Relaxed surfaces of MnGaCo2 (Fm-3m)

Miller indices refer to the conventional cell with roughly a = 5.7 Å. A slab's termination, or an adsorbate's site, needn't be the most stable one. Unless it was free, the lattice is the bulk crystal's, which may come from another functional.

A (110) slab (10 Co, 5 Ga and 5 Mn atoms, net moment 27 μB), relaxed in r2SCAN:
20
Lattice="4.0145 0 0 0 5.6773 0 0 0 22.3089" pbc="T T F"
Co 2.007 1.457 7.079
Co 2.007 4.221 7.079
Mn 0 0 7.176
Ga 0 2.839 7.16
Ga 2.007 0 9.125
Mn 2.007 2.839 9.132
Co 0 1.415 9.15
Co 0 4.262 9.15
Mn 0 0 11.154
Co 2.007 1.413 11.154
Ga 0 2.839 11.154
Co 2.007 4.265 11.154
Ga 2.007 0 13.184
Co 0 1.415 13.158
Mn 2.007 2.839 13.177
Co 0 4.262 13.158
Mn 0 0 15.133
Ga 0 2.839 15.149
Co 2.007 1.457 15.23
Co 2.007 4.221 15.23

A (110) slab with N added as an adsorbate (20 Co, 10 Ga, 10 Mn and 1 N atoms, net moment 52.3 μB), relaxed in r2SCAN with the first 24 atoms held:
41
Lattice="4.0145 5.6773 0 -4.0145 5.6773 0 0 0 22.3089" pbc="T T F"
Co -2.007 4.221 5.829
Co 2.007 4.221 5.829
Co -2.007 7.134 5.829
Co 2.007 7.134 5.829
Mn 0 0 5.926
Ga 0 2.839 5.91
Mn 0 5.677 5.926
Ga 0 8.516 5.91
Co 0 1.415 7.9
Mn -2.007 2.839 7.882
Mn 2.007 2.839 7.882
Co 0 4.262 7.9
Ga -2.007 5.677 7.875
Ga 2.007 5.677 7.875
Co 0 7.092 7.9
Co 0 9.94 7.9
Mn 0 0 9.904
Ga 0 2.839 9.904
Co -2.007 4.265 9.904
Co 2.007 4.265 9.904
Mn 0 5.677 9.904
Co -2.007 7.09 9.904
Co 2.007 7.09 9.904
Ga 0 8.516 9.904
Co 0.027 1.409 11.941
Mn 2.007 2.887 11.904
Co -0.028 4.268 11.941
Ga -2.007 5.677 11.865
Ga 2.007 5.677 11.929
Co -0.028 7.086 11.941
Mn 2.007 8.467 11.904
Co 0.027 9.946 11.941
Ga -0.002 2.838 13.932
Ga -0.002 8.517 13.932
Co -2.008 4.043 13.975
Co 2.005 4.257 13.955
Mn -3.967 5.677 13.976
Mn -0.052 5.677 13.974
Co 2.005 7.097 13.955
Co -2.008 7.312 13.975
N -2.008 5.677 14.548

A (110) slab with O added as an adsorbate (20 Co, 10 Ga, 10 Mn and 1 O atoms, net moment 53.8 μB), relaxed in r2SCAN with the first 24 atoms held:
41
Lattice="4.0145 5.6773 0 -4.0145 5.6773 0 0 0 22.3089" pbc="T T F"
Co -2.007 4.221 5.829
Co 2.007 4.221 5.829
Co -2.007 7.134 5.829
Co 2.007 7.134 5.829
Mn 0 0 5.926
Ga 0 2.839 5.91
Mn 0 5.677 5.926
Ga 0 8.516 5.91
Co 0 1.415 7.9
Mn -2.007 2.839 7.882
Mn 2.007 2.839 7.882
Co 0 4.262 7.9
Ga -2.007 5.677 7.875
Ga 2.007 5.677 7.875
Co 0 7.092 7.9
Co 0 9.94 7.9
Mn 0 0 9.904
Ga 0 2.839 9.904
Co -2.007 4.265 9.904
Co 2.007 4.265 9.904
Mn 0 5.677 9.904
Co -2.007 7.09 9.904
Co 2.007 7.09 9.904
Ga 0 8.516 9.904
Co 0.013 1.409 11.924
Mn -1.999 2.84 11.929
Co 0.007 4.276 11.906
Ga -2.001 5.677 11.886
Ga 2.028 5.677 11.94
Co 0.007 7.079 11.906
Mn -1.999 8.514 11.929
Co 0.013 9.946 11.924
Ga -0.006 2.876 13.873
Mn 0.068 5.677 13.91
Mn 3.968 5.677 13.945
Ga -0.006 8.479 13.873
Co -2.029 4.236 14.015
Co 2.028 4.188 13.977
Co -2.029 7.119 14.015
Co 2.028 7.166 13.977
O -2.549 5.677 15.074

A (110) slab (20 Co, 10 Ga and 10 Mn atoms, net moment 53.6 μB), relaxed in r2SCAN with the first 24 atoms held:
40
Lattice="4.0145 5.6773 0 -4.0145 5.6773 0 0 0 22.3089" pbc="T T F"
Co -2.007 4.221 5.829
Co 2.007 4.221 5.829
Co -2.007 7.134 5.829
Co 2.007 7.134 5.829
Mn 0 0 5.926
Ga 0 2.839 5.91
Mn 0 5.677 5.926
Ga 0 8.516 5.91
Co 0 1.415 7.9
Mn -2.007 2.839 7.882
Mn 2.007 2.839 7.882
Co 0 4.262 7.9
Ga -2.007 5.677 7.875
Ga 2.007 5.677 7.875
Co 0 7.092 7.9
Co 0 9.94 7.9
Mn 0 0 9.904
Ga 0 2.839 9.904
Co -2.007 4.265 9.904
Co 2.007 4.265 9.904
Mn 0 5.677 9.904
Co -2.007 7.09 9.904
Co 2.007 7.09 9.904
Ga 0 8.516 9.904
Co 0.001 1.415 11.908
Mn -2.007 2.839 11.928
Mn 2.008 2.838 11.928
Co 0 4.262 11.907
Ga -2.007 5.677 11.934
Ga 2.008 5.677 11.932
Co 0 7.092 11.907
Co 0.001 9.94 11.908
Ga 0 2.84 13.896
Mn 0.002 5.677 13.885
Mn 4.014 5.677 13.884
Ga 0 8.515 13.896
Co -2.008 4.22 13.981
Co 2.008 4.219 13.978
Co -2.008 7.134 13.981
Co 2.008 7.135 13.978
